Relaxed structures from a DFT study of these cases:
- an O vacancy near the interface of amorphous SiO2 on amorphous InGaZnO4 (model 2)
- an O vacancy with added 2 H near the interface of amorphous SiO2 on amorphous InGaZnO4 (model 2)

They can include metastable forms and reference structures, such as a clean host or a free molecule. Learned potentials proposed many of the starting structures, and made any amorphous part.

A periodic cell (Ga20H2In20O149Si35Zn20, charge +2), relaxed in r2SCAN:
246
Lattice="11 0 0 0 11 0 0 0 26.7144" pbc="T T T"
In 0.055 9.042 0.047
O 3.781 9.099 0.051
Zn 9.454 1.018 0.162
O 6.282 1.4 0.628
O 6.822 6.59 0.642
Zn 5.254 10.408 0.58
Zn 10.557 3.619 0.709
H 9.228 7.301 0.844
O 6.674 9.163 0.835
O 9.683 10.395 0.985
Zn 2.768 7.732 1.23
Ga 2.317 10.795 1.32
O 9.825 7.777 1.44
H 6.296 1.541 1.616
O 9.335 2.329 1.639
Zn 2.201 2.791 1.699
O 4.028 6.363 1.667
O 1.436 9.268 1.803
O 4.053 0.084 1.87
O 8.936 5.186 1.979
O 0.794 4.273 2.087
O 1.408 1.117 2.234
Zn 10.859 6.258 2.271
In 8.306 9.371 2.283
In 5.814 6.694 2.535
Zn 10.422 0.906 2.672
In 7.982 3.395 2.845
O 3.431 3.453 2.943
O 1.57 6.928 2.861
O 6.511 2.02 3.33
In 2.95 5.42 3.26
O 7.529 7.68 3.4
Ga 4.53 10.32 3.522
O 8.877 10.942 3.522
O 6.782 5.109 3.655
Ga 8.544 6.017 3.724
Ga 1.586 8.629 3.665
O 3.486 8.829 3.74
O 6.358 10.208 3.717
Zn 4.699 2.474 4.008
In 0.182 3.752 4.044
O 10.207 6.563 4.278
Zn 1.84 0.928 4.429
O 0.084 1.762 4.395
O 9.176 4.057 4.447
O 4.514 6.382 4.402
O 3.823 0.701 4.521
Ga 7.258 0.719 4.515
O 0.857 10.079 4.609
O 1.644 4.79 5.147
Zn 6.899 8.693 5.142
Zn 9.946 0.005 5.256
Ga 5.751 5.224 5.34
O 1.766 7.836 5.527
Ga 3.713 7.808 5.468
O 4.554 3.738 5.551
O 8.588 1.397 5.679
O 5.053 9.088 5.949
O 8.442 9.543 5.987
O 6.657 6.811 6.117
O 6.168 1.01 6.222
Ga 2.804 3.711 6.212
In 0.223 6.412 6.185
O 2.336 1.899 6.283
O 7.03 4.279 6.403
In 4.301 0.12 6.549
In 9.048 3.309 6.49
Ga 1.078 9.536 6.478
O 10.992 0.03 6.945
O 9.525 5.396 7.038
O 3.969 6.718 6.997
O 2.701 9.902 7.244
Zn 6.16 2.763 7.293
Ga 7.739 5.865 7.32
Zn 7.862 0.503 7.373
Ga 0.869 1.555 7.438
O 10.921 3.125 7.447
O 10.862 8.356 7.426
Zn 5.557 7.787 7.502
Ga 9.034 8.88 7.581
O 2.827 4.181 7.965
O 8.038 2.352 8.161
O 1.066 6.128 8.199
Ga 2.985 6.051 8.388
O 8.184 7.457 8.367
O 4.423 0.661 8.593
O 8.361 10.191 8.731
Zn 3.351 2.536 8.899
Zn 0.191 4.477 8.855
O 5.4 3.102 9.013
O 7.218 5.262 9.046
O 5.409 8.799 9.037
O 1.681 1.463 9.082
Ga 0.656 7.85 9.239
In 3.524 9.755 9.191
O 2.573 7.772 9.524
O 4.236 5.843 9.785
Ga 8.727 6.182 9.823
Ga 8.612 2.724 9.862
Ga 5.681 4.687 9.922
O 0.494 9.61 10.011
Zn 9.795 10.579 10.038
O 9.977 1.514 10.119
O 9.5 4.399 10.182
O 10.321 7.098 10.227
In 6.974 8.913 10.359
In 5.294 1.376 10.451
Ga 0.702 1.969 10.534
O 1.036 3.821 10.778
O 3.687 2.643 10.861
O 7.361 2.144 11.117
Ga 3.732 7.089 11.149
O 3.466 10.607 11.072
O 7.879 7.1 11.19
O 6.069 10.637 11.303
O 8.696 9.724 11.501
Ga 2.726 3.913 11.663
O 5.933 4.742 11.744
In 1.548 10.106 11.746
O 5.333 7.894 11.864
Zn 10.55 4.642 11.961
O 0.903 1.099 12.114
O 3.017 5.672 12.222
In 9.654 7.942 12.261
O 2.712 8.255 12.262
In 7.583 0.36 12.493
Zn 6.94 3.388 12.687
O 10.788 6.295 12.83
In 6.704 6.4 12.799
In 4.373 9.655 12.778
Zn 1.482 7.013 13.155
O 0.303 9.059 13.281
O 2.546 3.416 13.421
O 6.18 1.85 13.497
O 8.095 4.725 13.549
O 10.339 3.439 13.619
O 8.174 7.575 13.837
O 2.449 10.462 13.802
O 8.991 0.667 13.853
In 0.945 2.074 13.93
O 5.66 10.477 14.153
In 3.476 5.037 14.273
O 5.277 6.2 14.402
Si 1.14 9.827 14.485
Si 9.18 4.077 14.6
Si 5.628 0.982 14.764
O 0.182 0.049 15.001
O 2.168 6.467 15.042
O 4.158 1.488 15.23
Si 9.537 10.944 15.159
O 8.31 3.001 15.445
Si 8.162 8.082 15.376
O 9.007 9.447 15.371
O 4.013 8.212 15.597
Si 5.295 7.221 15.702
O 1.422 8.868 15.744
O 1.664 2.446 15.761
O 9.867 4.992 15.767
O 6.586 8.151 15.778
Si 2.512 7.72 16.031
O 6.611 1.125 16.054
Si 3.19 2.371 16.16
O 3.913 3.941 16.151
O 9.206 0.758 16.503
Si 8 1.825 16.508
O 8.8 7.172 16.526
O 5.093 6.201 16.946
Si 9.412 5.804 17.101
Si 4.686 4.712 17.419
O 2.542 7.419 17.601
O 3.218 1.897 17.692
O 5.974 3.882 17.832
O 7.992 2.366 18.025
O 8.316 5.005 17.985
O 10.593 6.199 18.134
O 0.78 0.747 18.4
Si 7.43 3.779 18.539
O 3.673 4.755 18.65
Si 2.061 1.714 18.8
Si 2.626 7.835 19.162
O 1.439 3.133 19.259
O 9.85 9.779 19.256
O 3.021 9.384 19.376
Si 10.882 0.019 19.548
Si 10.884 6.517 19.702
O 1.21 7.428 19.805
O 2.902 0.993 19.996
O 3.747 6.99 19.953
O 7.336 3.764 20.149
Si 3.802 5.395 20.14
O 10.02 1.117 20.401
O 9.747 7.418 20.443
O 0.074 5.084 20.464
Si 2.568 10.487 20.479
Si 1.245 3.972 20.625
Si 9.336 8.973 20.61
O 0.975 10.386 20.576
O 5.191 5.065 20.821
O 2.6 4.775 21.008
O 7.75 9.035 20.983
Si 6.529 4.414 21.39
Si 9.492 0.562 21.835
O 1.013 2.865 21.782
O 9.874 9.94 21.869
O 3.172 10.241 21.941
O 7.872 0.538 21.962
O 7.399 5.586 22.056
O 5.713 9.967 22.225
Si 7.307 10.016 22.22
O 6.104 3.298 22.492
Si 4.404 10.595 22.892
O 10.143 1.469 23.01
O 4.612 1.181 23.082
Si 0.523 2.305 23.191
O 9.514 4.895 23.398
Si 8.219 5.889 23.406
O 8.904 7.366 23.384
Si 5.24 2.553 23.605
O 7.829 9.659 23.735
O 1.515 1.319 24.054
O 3.982 3.442 24.19
O 0.499 3.554 24.216
O 4.133 9.933 24.344
O 0.725 6.112 24.382
Si 8.915 8.637 24.386
Si 10.659 4.887 24.511
O 7.335 5.623 24.713
O 3.089 7.465 24.699
O 6.197 2.247 24.916
O 10.324 9.233 24.858
Si 4.11 8.602 25.25
O 5.627 8.013 25.334
Si 1.954 6.5 25.351
Si 1.349 1.389 25.662
Si 3.459 3.716 25.687
O 2.677 5.104 25.847
O 8.265 8.095 25.809
O 9.994 4.838 26.021
O 10.931 1.965 26.207
O 2.463 2.506 26.298
O 1.636 10.935 26.316
Si 6.173 2.816 26.433
Si 6.798 7.928 26.431
In 7.849 4.873 26.551
O 1.337 7.28 26.631
O 4.746 3.577 26.692

A periodic cell (Ga20H2In20O149Si35Zn20, charge +2), relaxed in r2SCAN:
246
Lattice="11 0 0 0 11 0 0 0 26.7144" pbc="T T T"
In 7.645 5.025 0.06
O 3.48 9.06 0.141
In 0.045 9.184 0.08
Zn 9.005 1.136 0.233
O 6.971 1.486 0.257
Zn 10.63 3.511 0.705
O 6.705 6.793 0.742
H 9.205 7.45 0.811
Zn 5.892 0.103 0.979
O 6.754 9.379 0.955
O 9.684 10.536 1.046
Ga 2.552 10.559 1.14
Zn 2.622 7.548 1.197
O 9.823 7.854 1.439
O 9.399 2.395 1.746
Zn 2.255 2.625 1.729
O 3.967 6.267 1.679
O 4.234 0.051 1.813
O 1.415 9.202 1.781
O 8.913 5.258 1.959
O 0.853 4.191 2.069
O 1.601 0.894 2.161
Zn 10.743 6.306 2.381
In 8.372 9.363 2.397
Zn 10.534 0.774 2.496
In 5.692 6.745 2.631
In 7.955 3.353 2.885
O 1.507 6.868 2.87
O 3.442 3.377 2.956
In 2.879 5.324 3.252
O 7.475 7.675 3.445
O 6.532 2.009 3.457
Ga 4.566 10.273 3.5
O 6.743 5.094 3.65
Ga 1.601 8.602 3.635
O 8.909 10.947 3.581
O 3.51 8.78 3.692
O 6.386 10.199 3.745
Ga 8.465 6.013 3.775
Zn 4.723 2.436 4.027
In 0.154 3.657 3.986
O 0.141 1.664 4.242
Zn 1.902 0.843 4.31
O 10.105 6.652 4.313
O 9.183 4.088 4.442
O 4.45 6.323 4.418
O 3.857 0.643 4.511
Ga 7.289 0.696 4.576
O 0.891 10.039 4.598
O 1.588 4.732 5.121
Zn 10.038 0.126 5.207
Zn 6.878 8.688 5.183
Ga 5.715 5.181 5.359
O 1.759 7.795 5.508
Ga 3.687 7.77 5.475
O 4.527 3.706 5.569
O 8.626 1.425 5.707
O 5.021 9.053 5.944
O 6.626 6.776 6.117
O 8.359 9.586 6.052
O 2.327 1.858 6.25
Ga 2.767 3.671 6.2
In 0.2 6.391 6.172
O 6.189 0.963 6.266
O 7.015 4.253 6.411
In 4.298 0.094 6.545
In 9.041 3.32 6.513
Ga 1.071 9.516 6.459
O 10.992 0.017 6.927
O 9.507 5.387 7.047
O 3.96 6.689 7.008
O 2.691 9.873 7.24
Zn 6.172 2.716 7.311
Ga 7.713 5.849 7.327
Zn 7.901 0.466 7.381
Ga 0.882 1.532 7.427
O 10.932 3.109 7.428
O 10.852 8.344 7.413
Zn 5.536 7.768 7.512
Ga 9.027 8.87 7.587
O 2.79 4.156 7.954
O 8.042 2.332 8.178
O 1.053 6.12 8.19
Ga 2.967 6.023 8.388
O 8.171 7.44 8.36
O 4.404 0.647 8.589
Zn 0.2 4.455 8.844
O 8.373 10.162 8.776
Zn 3.349 2.524 8.892
O 5.391 3.083 9.017
O 5.404 8.793 9.039
O 1.676 1.449 9.078
O 7.204 5.25 9.055
Ga 0.652 7.844 9.232
In 3.511 9.741 9.188
O 2.567 7.756 9.525
O 4.213 5.814 9.789
Ga 8.72 6.177 9.819
Ga 8.607 2.718 9.874
Ga 5.667 4.668 9.926
O 0.507 9.606 10.007
O 9.974 1.512 10.136
Zn 9.808 10.573 10.063
O 9.499 4.396 10.173
O 10.31 7.105 10.22
In 6.989 8.924 10.345
In 5.272 1.353 10.457
Ga 0.703 1.966 10.528
O 1.036 3.82 10.77
O 3.672 2.633 10.859
O 7.349 2.144 11.124
Ga 3.724 7.083 11.145
O 3.477 10.606 11.068
O 7.874 7.105 11.183
O 6.075 10.628 11.316
O 8.702 9.729 11.526
Ga 2.725 3.914 11.66
O 5.91 4.738 11.749
In 1.557 10.105 11.746
Zn 10.549 4.65 11.944
O 5.324 7.885 11.862
O 0.909 1.098 12.108
O 3.004 5.674 12.223
In 9.649 7.941 12.261
O 2.712 8.258 12.259
In 7.59 0.372 12.494
Zn 6.92 3.386 12.691
O 10.786 6.297 12.823
In 6.695 6.402 12.79
In 4.383 9.65 12.776
Zn 1.477 7.023 13.153
O 0.303 9.057 13.284
O 2.546 3.415 13.42
O 6.159 1.844 13.498
O 8.09 4.735 13.518
O 10.34 3.458 13.608
O 9.01 0.733 13.835
O 8.167 7.574 13.836
O 2.448 10.466 13.798
In 0.934 2.082 13.915
O 5.646 10.472 14.175
In 3.468 5.04 14.27
O 5.275 6.194 14.405
Si 1.138 9.835 14.482
Si 9.172 4.095 14.577
Si 5.615 0.983 14.774
O 0.175 0.054 14.995
O 2.167 6.479 15.04
Si 9.529 10.987 15.14
O 4.148 1.49 15.25
O 8.942 9.51 15.321
O 8.288 3.025 15.417
Si 8.168 8.107 15.365
O 4.023 8.208 15.611
O 9.848 5.015 15.747
Si 5.297 7.207 15.711
O 1.428 8.883 15.745
O 1.639 2.438 15.754
O 6.603 8.114 15.808
Si 2.513 7.73 16.029
O 6.608 1.143 16.057
Si 3.161 2.368 16.164
O 3.87 3.944 16.161
O 9.206 0.798 16.49
Si 7.994 1.86 16.494
O 8.906 7.258 16.505
O 5.085 6.186 16.951
Si 9.382 5.833 17.072
Si 4.639 4.712 17.43
O 2.519 7.429 17.6
O 3.172 1.898 17.698
O 5.894 3.847 17.876
O 8.174 5.09 17.853
O 7.996 2.436 18.001
O 10.521 6.11 18.186
O 0.737 0.745 18.428
Si 7.391 3.838 18.497
O 3.618 4.809 18.651
Si 2.021 1.717 18.812
Si 2.542 7.875 19.153
O 1.411 3.142 19.275
O 9.829 9.739 19.284
O 2.936 9.424 19.364
Si 10.833 0.011 19.57
Si 10.839 6.507 19.728
O 1.102 7.502 19.76
O 2.869 1.014 20.013
O 3.616 7.033 20
O 7.388 3.894 20.11
Si 3.79 5.446 20.137
O 9.914 1.097 20.378
O 0.136 5.116 20.535
O 9.684 7.381 20.481
Si 2.524 10.512 20.499
Si 9.285 8.946 20.635
O 0.928 10.442 20.635
Si 1.279 3.966 20.656
O 5.263 5.271 20.705
O 2.673 4.71 21.042
O 7.698 8.992 21.025
Si 6.508 4.49 21.328
Si 9.388 0.55 21.816
O 1.001 2.848 21.801
O 9.81 9.939 21.877
O 3.159 10.24 21.94
O 7.768 0.499 21.955
O 5.894 3.307 22.242
O 7.373 5.531 22.191
Si 7.25 9.967 22.269
O 5.662 9.825 22.367
Si 4.358 10.553 22.947
O 10.041 1.486 22.966
O 4.68 1.123 23.079
Si 0.461 2.235 23.171
O 9.563 4.936 23.449
O 8.887 7.377 23.448
Si 5.224 2.566 23.478
Si 8.235 5.892 23.496
O 7.835 9.681 23.775
O 1.38 1.223 24.064
O 3.932 3.34 24.142
O 0.459 3.468 24.229
O 0.999 6.023 24.156
Si 10.845 4.92 24.371
Si 8.89 8.651 24.446
O 3.952 9.993 24.412
O 6.356 2.493 24.662
O 7.43 5.647 24.848
O 3.207 7.433 24.772
O 10.326 9.19 24.893
Si 2.092 6.403 25.304
Si 4.023 8.71 25.378
O 5.588 8.288 25.492
Si 1.195 1.327 25.679
Si 3.462 3.544 25.666
O 2.796 5.003 25.834
O 8.218 8.166 25.881
O 10.407 5.064 26.027
O 10.767 1.886 26.236
Si 6.333 2.815 26.243
O 2.36 2.433 26.267
O 1.522 10.871 26.302
H 10.917 5.838 26.399
O 1.228 7.052 26.531
O 4.775 3.216 26.622
Si 6.761 8.159 26.564

A periodic cell (Ga20H2In20O149Si35Zn20, charge +2), relaxed in r2SCAN:
246
Lattice="11 0 0 0 11 0 0 0 26.7144" pbc="T T T"
In 7.796 5.062 0.043
O 3.547 9.069 0.138
In 10.933 9.12 0.119
Zn 9.001 1.219 0.226
O 6.899 1.506 0.404
Zn 10.763 3.517 0.704
O 6.69 6.725 0.713
Zn 5.813 10.926 0.729
O 6.761 9.311 0.918
O 9.687 10.643 1.021
Ga 2.558 10.542 1.103
Zn 2.595 7.561 1.181
O 9.808 7.996 1.503
O 3.926 6.271 1.648
O 9.438 2.455 1.743
Zn 2.405 2.564 1.742
O 4.259 0.084 1.767
O 1.459 9.187 1.774
O 8.952 5.303 2.026
O 1.024 4.08 2.063
O 1.657 0.872 2.169
In 8.44 9.32 2.327
Zn 10.573 0.777 2.439
Zn 10.642 6.596 2.419
H 6.414 1.564 2.609
In 5.667 6.705 2.583
O 3.606 3.385 2.928
In 8.064 3.458 2.894
O 1.468 6.848 2.91
In 2.847 5.288 3.184
O 7.388 7.683 3.438
Ga 4.556 10.273 3.446
O 6.579 2.009 3.456
Ga 1.613 8.607 3.617
O 8.907 10.902 3.596
O 6.755 5.069 3.656
O 3.526 8.77 3.679
O 6.362 10.227 3.728
Ga 8.428 6.098 3.786
In 0.186 3.675 3.938
O 0.151 1.673 4.181
Zn 4.65 2.414 4.183
Zn 1.908 0.834 4.295
O 4.436 6.285 4.393
O 10.021 6.755 4.406
O 3.864 0.62 4.513
O 9.247 4.104 4.488
O 0.913 10.047 4.591
Ga 7.379 0.514 4.685
O 1.598 4.736 5.109
Zn 6.825 8.647 5.144
Zn 10.114 0.2 5.156
Ga 5.707 5.185 5.358
Ga 3.682 7.734 5.451
O 1.762 7.808 5.518
O 8.655 1.432 5.721
O 4.538 3.699 5.657
O 5.002 9.024 5.948
O 6.618 6.765 6.11
O 8.211 9.651 6.067
O 6.19 0.988 6.233
O 2.313 1.879 6.222
Ga 2.738 3.696 6.225
In 0.178 6.415 6.177
O 7.034 4.253 6.39
Ga 1.073 9.519 6.45
In 4.331 0.047 6.548
In 9.065 3.332 6.529
O 10.994 0.029 6.906
O 3.965 6.661 6.994
O 9.515 5.387 7.105
Zn 6.162 2.744 7.302
Ga 7.715 5.851 7.32
O 2.678 9.903 7.254
Zn 7.919 0.51 7.424
Ga 0.897 1.529 7.429
O 10.945 3.105 7.448
O 10.815 8.37 7.39
Zn 5.526 7.757 7.518
Ga 8.986 8.902 7.553
O 2.756 4.167 7.982
O 8.036 2.358 8.186
O 1.047 6.149 8.18
O 8.15 7.463 8.337
Ga 2.961 6.043 8.391
O 4.426 0.652 8.579
Zn 0.206 4.474 8.842
O 8.378 10.177 8.781
Zn 3.355 2.531 8.894
O 5.386 3.099 9.012
O 7.2 5.263 9.047
O 5.397 8.802 9.034
O 1.693 1.441 9.078
Ga 0.64 7.863 9.219
In 3.504 9.756 9.194
O 2.562 7.766 9.517
O 4.215 5.831 9.785
Ga 8.719 6.19 9.804
Ga 8.614 2.731 9.884
Ga 5.667 4.682 9.924
O 0.511 9.618 10.002
O 9.981 1.52 10.125
Zn 9.81 10.579 10.071
O 9.496 4.41 10.179
O 10.301 7.122 10.207
In 6.984 8.929 10.341
In 5.281 1.365 10.454
Ga 0.711 1.972 10.522
O 1.039 3.825 10.766
O 3.678 2.64 10.86
O 7.352 2.148 11.123
Ga 3.726 7.091 11.146
O 3.476 10.618 11.071
O 7.871 7.111 11.174
O 6.075 10.635 11.309
O 8.7 9.733 11.527
Ga 2.727 3.921 11.66
O 5.915 4.745 11.746
In 1.556 10.112 11.748
Zn 10.549 4.654 11.943
O 5.326 7.894 11.862
O 0.91 1.105 12.104
O 3.009 5.68 12.223
In 9.649 7.946 12.256
O 2.713 8.265 12.255
In 7.583 0.369 12.502
Zn 6.924 3.393 12.69
O 10.792 6.305 12.811
In 6.697 6.408 12.787
In 4.382 9.657 12.777
Zn 1.479 7.031 13.158
O 0.308 9.06 13.284
O 2.546 3.422 13.418
O 6.162 1.854 13.496
O 8.094 4.74 13.517
O 10.342 3.461 13.604
O 9.011 0.732 13.832
O 8.17 7.577 13.831
O 2.452 10.47 13.798
In 0.937 2.087 13.915
O 5.659 10.481 14.165
In 3.469 5.045 14.274
O 5.278 6.199 14.403
Si 1.142 9.838 14.484
Si 9.176 4.099 14.575
Si 5.62 0.991 14.771
O 0.178 0.059 14.992
O 2.17 6.486 15.045
Si 9.533 10.988 15.138
O 4.151 1.49 15.244
O 8.95 9.509 15.318
O 8.295 3.028 15.416
Si 8.173 8.108 15.362
O 4.027 8.215 15.607
O 9.858 5.018 15.742
Si 5.3 7.211 15.709
O 1.433 8.889 15.747
O 1.646 2.444 15.752
O 6.606 8.117 15.804
Si 2.52 7.737 16.035
O 6.612 1.149 16.055
Si 3.169 2.371 16.162
O 3.883 3.944 16.158
O 9.21 0.798 16.487
Si 8 1.863 16.493
O 8.906 7.255 16.501
O 5.083 6.191 16.949
Si 9.4 5.837 17.071
Si 4.651 4.713 17.428
O 2.535 7.444 17.607
O 3.186 1.898 17.695
O 5.918 3.862 17.865
O 8.208 5.088 17.869
O 8.005 2.434 18.001
O 10.553 6.129 18.167
O 0.758 0.737 18.418
Si 7.409 3.839 18.501
O 3.632 4.791 18.652
Si 2.036 1.712 18.809
Si 2.574 7.864 19.168
O 1.417 3.133 19.27
O 9.849 9.741 19.266
O 2.969 9.411 19.398
Si 10.852 0.009 19.562
Si 10.856 6.504 19.718
O 1.139 7.474 19.779
O 2.886 1.01 20.009
O 3.661 7.013 19.991
O 7.396 3.883 20.113
Si 3.794 5.422 20.142
O 9.938 1.098 20.37
O 0.117 5.101 20.515
O 9.701 7.385 20.459
Si 2.541 10.513 20.512
Si 1.267 3.959 20.648
Si 9.298 8.947 20.614
O 0.944 10.435 20.626
O 5.244 5.196 20.743
O 2.65 4.719 21.035
O 7.709 8.997 20.988
Si 6.531 4.472 21.346
Si 9.403 0.549 21.805
O 0.997 2.846 21.799
O 7.782 0.501 21.927
O 9.821 9.937 21.859
O 3.158 10.274 21.967
O 7.384 5.559 22.162
Si 7.257 9.969 22.233
O 6.001 3.29 22.312
O 5.666 9.838 22.313
Si 4.385 10.562 22.947
O 10.049 1.478 22.964
O 4.725 1.125 23.11
Si 0.465 2.236 23.174
O 9.566 4.929 23.424
O 8.911 7.378 23.415
Si 5.287 2.557 23.529
Si 8.247 5.899 23.472
O 7.831 9.674 23.737
O 1.396 1.233 24.061
O 3.996 3.357 24.159
O 0.459 3.474 24.228
O 0.976 6.035 24.158
Si 10.835 4.921 24.363
Si 8.896 8.654 24.419
O 4.012 9.983 24.414
O 6.382 2.442 24.75
O 7.447 5.619 24.823
O 3.187 7.439 24.766
O 10.315 9.22 24.885
Si 2.073 6.409 25.303
Si 4.049 8.685 25.366
O 5.599 8.224 25.47
Si 1.227 1.321 25.679
Si 3.489 3.566 25.671
O 2.775 5.003 25.816
O 8.216 8.134 25.821
O 10.372 5.062 26.027
O 10.814 1.917 26.244
O 2.421 2.413 26.259
Si 6.351 2.851 26.317
O 1.525 10.861 26.294
H 10.832 5.863 26.402
O 1.218 7.052 26.534
Si 6.791 8.082 26.531
O 4.798 3.304 26.653

A periodic cell (Ga20H2In20O149Si35Zn20, charge +4), relaxed in HSE06:
246
Lattice="11 0 0 0 11 0 0 0 26.7144" pbc="T T T"
O 7.208 2.168 0.057
Zn 9.124 1.868 0.404
O 7.82 7.71 0.568
Zn 10.65 4.21 0.881
Ga 2.873 10.648 0.91
O 6.782 9.998 0.958
Zn 2.491 7.697 1.063
Zn 6.19 0.887 1.208
In 0.236 10.567 1.528
O 9.355 0.344 1.573
O 9.774 6.03 1.605
O 4.435 0.147 1.697
H 8.813 6.108 1.665
O 3.958 6.556 1.685
O 10.161 8.739 1.678
Zn 2.237 2.689 1.776
O 9.347 3.107 1.986
O 1.928 9.376 1.974
O 1.103 4.309 2.14
O 1.77 0.907 2.237
In 8.236 9.45 2.377
In 5.661 6.83 2.687
O 3.606 3.535 2.765
Zn 10.671 7.252 2.894
O 6.397 1.786 3.065
In 2.843 5.407 3.109
O 1.547 7.065 3.058
In 7.736 3.473 3.176
Zn 9.735 1.337 3.301
O 7.482 7.651 3.349
Ga 4.619 10.369 3.371
O 6.474 5.02 3.472
Ga 1.981 8.723 3.801
Zn 4.616 2.412 3.884
In 0.055 3.984 3.896
O 3.837 8.801 3.906
O 6.363 10.102 3.893
O 8.819 10.692 4.046
Zn 1.805 0.941 4.349
O 0.165 2.025 4.316
O 9.149 4.709 4.329
O 3.89 0.637 4.511
Ga 7.18 0.716 4.507
O 4.423 6.308 4.47
Ga 8.403 6.408 4.507
O 10.03 7.265 4.735
O 1.026 10.07 4.661
O 8.388 2.172 4.767
O 1.539 4.898 5.132
Ga 5.656 5.075 5.218
Zn 6.87 8.761 5.393
O 4.493 3.624 5.483
O 7 6.632 5.712
Ga 3.888 7.703 5.656
O 2.003 7.917 5.733
Zn 9.745 10.462 5.688
Ga 2.733 3.756 6.115
O 6.313 0.94 6.169
O 2.285 1.963 6.19
In 0.322 6.561 6.248
In 8.966 3.263 6.443
O 6.921 4.21 6.377
O 5.143 8.96 6.351
In 4.428 0.028 6.493
Ga 1.2 9.612 6.536
O 8.246 9.555 6.568
O 0.022 0.086 6.931
O 9.382 5.337 7.113
Zn 6.153 2.651 7.242
O 4.208 6.612 7.16
Ga 0.885 1.629 7.37
O 10.78 3.087 7.384
Ga 7.559 5.726 7.364
O 10.881 8.476 7.4
O 2.731 10.216 7.356
O 2.793 4.308 7.839
Zn 7.275 0.087 7.874
Zn 5.555 7.753 7.973
O 8.021 2.103 8.079
Ga 8.907 8.549 8.06
O 0.957 6.098 8.221
O 7.429 7.392 8.226
Ga 2.925 6.11 8.427
O 5.263 0.037 8.522
Zn 10.775 4.606 8.599
O 5.234 2.882 8.865
O 1.672 1.68 9.05
Zn 3.192 2.877 9.019
O 7.086 5.016 9.106
Ga 0.522 7.87 9.189
O 2.401 7.862 9.225
In 3.58 9.65 9.184
O 8.184 9.892 9.204
O 9.724 7.289 9.334
Ga 8.534 2.591 9.813
O 5.108 8.308 9.779
O 4.103 5.741 9.879
Ga 8.479 5.986 9.94
Ga 5.456 4.418 10.02
O 9.956 1.471 10.19
O 9.449 4.325 10.17
Zn 9.683 10.549 10.346
In 5.145 1.208 10.382
O 0.268 9.379 10.384
Ga 0.675 2.026 10.557
In 6.917 8.869 10.746
O 3.357 10.981 10.702
O 3.979 3.056 10.868
O 1.103 3.813 10.931
O 7.233 2.037 11.051
Ga 4.157 7.134 11.193
O 8.015 7.048 11.348
O 5.888 10.59 11.582
Ga 2.769 4.09 11.741
O 6.027 4.803 11.742
In 1.7 10.183 11.704
O 8.598 9.726 11.864
Zn 10.613 4.661 11.966
O 3.016 8.443 12.004
O 0.97 1.123 12.123
O 0.02 6.518 12.127
O 3.171 5.83 12.336
O 5.578 7.839 12.32
In 9.72 8.061 12.463
Zn 6.885 3.338 12.611
In 7.452 0.363 12.729
Zn 1.67 7.132 12.946
In 6.89 6.279 13.008
In 4.506 9.596 13.072
O 0.551 8.959 13.345
O 2.647 3.499 13.465
O 8.154 4.59 13.514
O 10.465 3.533 13.637
O 6.23 1.914 13.665
O 2.594 10.471 13.754
O 9.027 0.717 13.904
In 1.056 2.153 13.918
O 8.45 7.373 14.031
O 5.802 10.543 14.346
In 3.539 5.101 14.373
Si 1.292 9.861 14.507
Si 9.237 4.04 14.61
O 5.433 6.061 14.577
O 0.266 0.057 14.926
Si 5.705 1.056 14.949
O 2.214 6.609 14.931
Si 9.624 10.966 15.169
O 9.108 9.449 15.314
O 4.217 1.51 15.355
O 8.474 2.952 15.504
Si 8.343 8.051 15.507
O 4.172 8.155 15.602
O 9.817 5.086 15.704
O 1.731 2.446 15.772
Si 5.44 7.15 15.815
O 6.748 8.063 15.83
O 1.658 9.02 15.816
Si 2.626 7.755 16.018
O 6.694 1.2 16.216
Si 3.232 2.413 16.249
O 3.937 3.987 16.227
O 9.299 0.713 16.554
Si 8.133 1.826 16.606
O 9.015 7.273 16.73
Si 9.469 5.776 17.131
O 5.183 6.204 17.096
Si 4.731 4.709 17.516
O 2.598 7.327 17.551
O 3.284 1.968 17.779
O 6.003 3.836 17.898
O 8.3 5.045 17.979
O 8.135 2.423 18.095
O 10.748 5.883 18.097
O 0.901 0.766 18.354
Si 7.471 3.801 18.585
O 3.692 4.748 18.721
Si 2.158 1.683 18.892
O 10.096 9.652 18.883
Si 2.596 7.787 19.107
O 2.923 9.351 19.25
O 1.513 3.061 19.418
Si 10.938 10.964 19.383
Si 10.916 6.374 19.634
O 1.179 7.36 19.728
O 2.995 0.884 20.04
O 3.698 7.007 19.979
O 9.656 7.277 20.114
Si 9.339 8.861 20.113
O 9.887 0.932 20.179
O 7.346 3.794 20.201
Si 3.801 5.424 20.194
O 7.722 9.098 20.158
Si 2.545 10.381 20.447
O 0.955 10.441 20.54
O 0.117 5.042 20.553
Si 1.296 3.939 20.744
O 5.247 5.189 20.808
O 2.649 4.759 21.101
Si 6.249 4.075 21.349
O 9.817 9.671 21.47
Si 9.439 0.267 21.598
Si 7.228 9.686 21.6
O 5.638 9.78 21.722
O 7.835 0.195 21.842
O 5.427 2.763 21.828
O 0.995 2.887 21.933
O 3.083 9.892 21.877
O 6.865 4.701 22.694
O 7.79 8.654 22.712
Si 4.428 10.151 22.705
O 10.152 1.089 22.788
O 4.451 0.696 23.152
Si 0.238 2.209 23.161
Si 4.976 2.186 23.258
O 9.2 5.496 23.436
Si 7.646 5.359 23.889
O 3.81 3.097 23.985
O 10.533 3.416 23.972
O 4.472 9.286 24.061
Si 10.47 4.977 24.241
O 0.85 5.792 24.182
Si 8.093 8.218 24.205
O 1.234 1.556 24.265
O 6.236 2.218 24.296
O 7.225 6.817 24.385
O 9.602 7.997 24.737
O 3.176 7.179 24.868
O 7.487 4.348 25.226
O 7.421 9.339 25.188
Si 1.962 6.216 25.309
Si 4.069 8.456 25.359
Si 3.574 3.508 25.525
Si 6.503 3.08 25.62
O 2.688 4.824 25.747
Si 1.222 1.613 25.866
H 8.997 4.782 25.86
O 9.939 5.087 25.867
O 5.052 3.573 26.215
O 5.396 8.075 26.233
O 2.651 2.37 26.346
O 1.357 0.118 26.493
O 3.178 9.216 26.46
O 10.972 2.378 26.559
O 1.128 6.878 26.554
In 9.941 7.462 26.642
Si 6.82 8.771 26.568
